Relaxed structures: Y3Sn7

Films of Y3Sn7 with (100) faces were cut to different thicknesses. Each has the bulk's composition, and bare surfaces. The in-plane lattice was held at the bulk's, and all atoms relaxed.

Y3Sn7 (Cmmm), relaxed in r2SCAN:
{"group": "Cmmm", "cell": {"a": 4.381, "b": 26.823, "c": 4.435}, "sites": [["Sn", "2c", 0, 0.5, 0.5], ["Sn", "4i", 0, 0.2129, 0], ["Sn", "4i", 0, 0.404, 0], ["Sn", "4j", 0, 0.0958, 0.5], ["Y", "2a", 0, 0, 0], ["Y", "4j", 0, 0.3124, 0.5]]}

Y3Sn7 (Cmmm), relaxed in PBEsol:
{"group": "Cmmm", "cell": {"a": 4.359, "b": 26.181, "c": 4.396}, "sites": [["Sn", "2c", 0, 0.5, 0.5], ["Sn", "4i", 0, 0.2114, 0], ["Sn", "4i", 0, 0.4032, 0], ["Sn", "4j", 0, 0.0969, 0.5], ["Y", "2a", 0, 0, 0], ["Y", "4j", 0, 0.311, 0.5]]}

Y3Sn7 (Cmmm), relaxed in r2SCAN+rVV10:
{"group": "Cmmm", "cell": {"a": 4.364, "b": 26.635, "c": 4.416}, "sites": [["Sn", "2c", 0, 0.5, 0.5], ["Sn", "4i", 0, 0.2126, 0], ["Sn", "4i", 0, 0.4038, 0], ["Sn", "4j", 0, 0.096, 0.5], ["Y", "2a", 0, 0, 0], ["Y", "4j", 0, 0.3122, 0.5]]}

The (100) surface of Y3Sn7 (Cmmm), 4.4 Å film, relaxed in r2SCAN:
20
Lattice="26.8294 0 0 0 4.434 0 0 0 15.1794" pbc="T T F"
Sn 0 2.217 6.227
Sn 7.541 0 6.347
Sn 19.288 0 6.347
Y 5.32 2.217 6.577
Sn 11.227 2.217 6.588
Sn 15.602 2.217 6.588
Y 21.509 2.217 6.577
Y 13.415 0 6.696
Sn 3.199 0 7.052
Sn 23.63 0 7.052
Sn 10.215 0 8.128
Sn 16.614 0 8.128
Y 0 0 8.484
Sn 2.187 2.217 8.592
Y 8.094 2.217 8.602
Y 18.735 2.217 8.602
Sn 24.642 2.217 8.592
Sn 5.874 0 8.832
Sn 20.956 0 8.832
Sn 13.415 2.217 8.952

The (100) surface of Y3Sn7 (Cmmm), 4.4 Å film, relaxed in PBEsol:
20
Lattice="26.1811 0 0 0 4.3961 0 0 0 15.1794" pbc="T T F"
Sn 7.335 0 6.346
Y 13.091 0 6.309
Sn 18.847 0 6.346
Sn 10.817 2.198 6.358
Sn 15.364 2.198 6.358
Sn 0 2.198 6.502
Y 5.042 2.198 6.722
Y 21.139 2.198 6.722
Sn 2.727 0 6.971
Sn 23.454 0 6.971
Sn 10.363 0 8.209
Sn 15.818 0 8.209
Y 8.049 2.198 8.457
Y 18.133 2.198 8.457
Sn 13.091 2.198 8.678
Sn 5.756 0 8.833
Sn 20.425 0 8.833
Sn 2.274 2.198 8.821
Sn 23.907 2.198 8.821
Y 0 0 8.87

The (100) surface of Y3Sn7 (Cmmm), 4.4 Å film, relaxed in r2SCAN+rVV10:
20
Lattice="26.6453 0 0 0 4.4147 0 0 0 15.1794" pbc="T T F"
Sn 0 2.207 6.299
Sn 7.496 0 6.36
Sn 19.149 0 6.36
Sn 11.097 2.207 6.527
Sn 15.548 2.207 6.527
Y 13.323 0 6.587
Y 5.236 2.207 6.613
Y 21.409 2.207 6.613
Sn 3.033 0 6.99
Sn 23.612 0 6.99
Sn 10.289 0 8.189
Sn 16.356 0 8.189
Y 0 0 8.593
Y 8.087 2.207 8.567
Y 18.559 2.207 8.567
Sn 2.226 2.207 8.652
Sn 24.42 2.207 8.652
Sn 5.826 0 8.819
Sn 20.819 0 8.819
Sn 13.323 2.207 8.88

The (100) surface of Y3Sn7 (Cmmm), 6.5 Å film, relaxed in r2SCAN (doubtful: the cells may differ in a second way, such as a distortion that only some of them made, so their differences needn't come from the stated change):
30
Lattice="26.8294 0 0 0 4.434 0 0 0 17.3589" pbc="T T F"
Sn 0 2.217 6.278
Sn 2.402 0 6.44
Sn 7.22 0 6.362
Sn 19.609 0 6.362
Sn 24.427 0 6.44
Y 13.415 0 6.539
Y 4.941 2.217 6.497
Y 21.888 2.217 6.497
Sn 10.99 2.217 6.591
Sn 15.839 2.217 6.591
Y 0 0 8.679
Sn 5.556 0 8.679
Sn 10.596 0 8.679
Sn 16.233 0 8.679
Sn 21.273 0 8.679
Sn 2.432 2.217 8.679
Y 8.234 2.217 8.679
Sn 13.415 2.217 8.679
Y 18.596 2.217 8.679
Sn 24.398 2.217 8.679
Y 13.415 0 10.82
Sn 10.99 2.217 10.767
Sn 15.839 2.217 10.767
Sn 2.402 0 10.919
Sn 24.427 0 10.919
Y 4.941 2.217 10.861
Y 21.888 2.217 10.861
Sn 7.22 0 10.997
Sn 19.609 0 10.997
Sn 0 2.217 11.08

The (100) surface of Y3Sn7 (Cmmm), 6.5 Å film, relaxed in PBEsol (doubtful: the cells may differ in a second way, such as a distortion that only some of them made, so their differences needn't come from the stated change):
30
Lattice="26.1811 0 0 0 4.3961 0 0 0 17.3589" pbc="T T F"
Sn 0 2.198 6.323
Sn 7.174 0 6.384
Sn 19.007 0 6.384
Sn 2.41 0 6.463
Y 13.091 0 6.527
Sn 23.771 0 6.463
Y 4.894 2.198 6.502
Sn 10.661 2.198 6.549
Sn 15.52 2.198 6.549
Y 21.287 2.198 6.502
Y 0 0 8.679
Sn 5.435 0 8.679
Sn 10.392 0 8.679
Sn 15.79 0 8.679
Sn 20.746 0 8.679
Sn 2.409 2.198 8.679
Y 8.045 2.198 8.679
Sn 13.091 2.198 8.679
Y 18.136 2.198 8.679
Sn 23.772 2.198 8.679
Y 13.091 0 10.832
Sn 10.661 2.198 10.809
Sn 15.52 2.198 10.809
Sn 2.41 0 10.896
Sn 23.771 0 10.896
Y 4.894 2.198 10.856
Y 21.287 2.198 10.856
Sn 7.174 0 10.975
Sn 19.007 0 10.975
Sn 0 2.198 11.036

The (100) surface of Y3Sn7 (Cmmm), 6.5 Å film, relaxed in r2SCAN+rVV10 (doubtful: the cells may differ in a second way, such as a distortion that only some of them made, so their differences needn't come from the stated change):
30
Lattice="26.6453 0 0 0 4.4147 0 0 0 17.3589" pbc="T T F"
Sn 0 2.207 6.287
Sn 2.396 0 6.448
Sn 7.215 0 6.367
Sn 19.43 0 6.367
Sn 24.25 0 6.448
Y 13.323 0 6.521
Y 4.924 2.207 6.498
Y 21.721 2.207 6.498
Sn 10.891 2.207 6.577
Sn 15.754 2.207 6.577
Y 0 0 8.679
Sn 5.538 0 8.679
Sn 10.57 0 8.679
Sn 16.076 0 8.679
Sn 21.107 0 8.679
Sn 2.427 2.207 8.679
Y 8.197 2.207 8.679
Sn 13.323 2.207 8.679
Y 18.448 2.207 8.679
Sn 24.218 2.207 8.679
Y 13.323 0 10.838
Sn 10.891 2.207 10.782
Sn 15.754 2.207 10.782
Sn 2.396 0 10.911
Sn 24.25 0 10.911
Y 4.924 2.207 10.861
Y 21.721 2.207 10.861
Sn 7.215 0 10.992
Sn 19.43 0 10.992
Sn 0 2.207 11.071

The (100) surface of Y3Sn7 (Cmmm), 8.7 Å film, relaxed in r2SCAN:
40
Lattice="26.8294 0 0 0 4.434 0 0 0 19.5383" pbc="T T F"
Sn 11.048 2.217 6.117
Sn 15.781 2.217 6.117
Sn 7.184 0 6.341
Y 13.415 0 6.266
Sn 19.645 0 6.341
Sn 0 2.217 6.607
Y 4.914 2.217 6.705
Y 21.915 2.217 6.705
Sn 2.439 0 6.813
Sn 24.39 0 6.813
Sn 10.508 0 7.938
Sn 16.321 0 7.938
Sn 13.415 2.217 8.344
Y 8.283 2.217 8.506
Y 18.547 2.217 8.506
Sn 5.632 0 8.791
Sn 21.197 0 8.791
Sn 2.478 2.217 8.908
Sn 24.351 2.217 8.908
Y 0 0 9.044
Y 13.415 0 10.494
Sn 10.936 2.217 10.63
Sn 15.893 2.217 10.63
Sn 7.782 0 10.747
Sn 19.047 0 10.747
Y 5.132 2.217 11.033
Y 21.698 2.217 11.033
Sn 0 2.217 11.194
Sn 2.906 0 11.6
Sn 23.923 0 11.6
Sn 10.975 0 12.726
Sn 15.854 0 12.726
Y 8.5 2.217 12.833
Y 18.329 2.217 12.833
Sn 13.415 2.217 12.932
Sn 6.23 0 13.197
Sn 20.599 0 13.197
Y 0 0 13.272
Sn 2.367 2.217 13.421
Sn 24.463 2.217 13.421

The (100) surface of Y3Sn7 (Cmmm), 8.7 Å film, relaxed in PBEsol:
40
Lattice="26.1811 0 0 0 4.3961 0 0 0 19.5383" pbc="T T F"
Y 13.091 0 6.335
Sn 10.685 2.198 6.26
Sn 15.496 2.198 6.26
Sn 7.122 0 6.381
Sn 19.059 0 6.381
Sn 0 2.198 6.582
Sn 2.415 0 6.74
Sn 23.766 0 6.74
Y 4.856 2.198 6.662
Y 21.325 2.198 6.662
Sn 10.379 0 8.209
Sn 15.802 0 8.209
Sn 13.091 2.198 8.416
Y 8.078 2.198 8.548
Y 18.103 2.198 8.548
Sn 5.474 0 8.772
Sn 20.707 0 8.772
Sn 2.457 2.198 8.843
Sn 23.724 2.198 8.843
Y 0 0 8.97
Y 13.091 0 10.568
Sn 10.634 2.198 10.695
Sn 15.547 2.198 10.695
Sn 7.616 0 10.766
Sn 18.565 0 10.766
Y 5.013 2.198 10.99
Y 21.169 2.198 10.99
Sn 0 2.198 11.123
Sn 2.712 0 11.329
Sn 23.47 0 11.329
Sn 10.675 0 12.798
Sn 15.506 0 12.798
Y 8.234 2.198 12.877
Y 17.947 2.198 12.877
Sn 13.091 2.198 12.956
Y 0 0 13.203
Sn 5.969 0 13.157
Sn 20.212 0 13.157
Sn 2.406 2.198 13.279
Sn 23.776 2.198 13.279

The (100) surface of Y3Sn7 (Cmmm), 8.7 Å film, relaxed in r2SCAN+rVV10:
40
Lattice="26.6453 0 0 0 4.4147 0 0 0 19.5383" pbc="T T F"
Sn 10.933 2.207 6.176
Sn 15.712 2.207 6.176
Y 13.323 0 6.278
Sn 7.161 0 6.356
Sn 19.485 0 6.356
Sn 0 2.207 6.593
Y 4.892 2.207 6.681
Y 21.754 2.207 6.681
Sn 2.426 0 6.787
Sn 24.22 0 6.787
Sn 10.515 0 8.059
Sn 16.131 0 8.059
Sn 13.323 2.207 8.364
Y 8.237 2.207 8.512
Y 18.408 2.207 8.512
Sn 5.591 0 8.787
Sn 21.055 0 8.787
Sn 2.472 2.207 8.881
Sn 24.173 2.207 8.881
Y 0 0 9.023
Y 13.323 0 10.515
Sn 10.85 2.207 10.657
Sn 15.795 2.207 10.657
Sn 7.732 0 10.751
Sn 18.913 0 10.751
Y 5.086 2.207 11.026
Y 21.56 2.207 11.026
Sn 0 2.207 11.174
Sn 2.808 0 11.479
Sn 23.837 0 11.479
Sn 10.897 0 12.751
Sn 15.748 0 12.751
Y 8.431 2.207 12.857
Sn 13.323 2.207 12.946
Y 18.214 2.207 12.857
Sn 6.162 0 13.182
Sn 20.483 0 13.182
Y 0 0 13.26
Sn 2.39 2.207 13.362
Sn 24.256 2.207 13.362
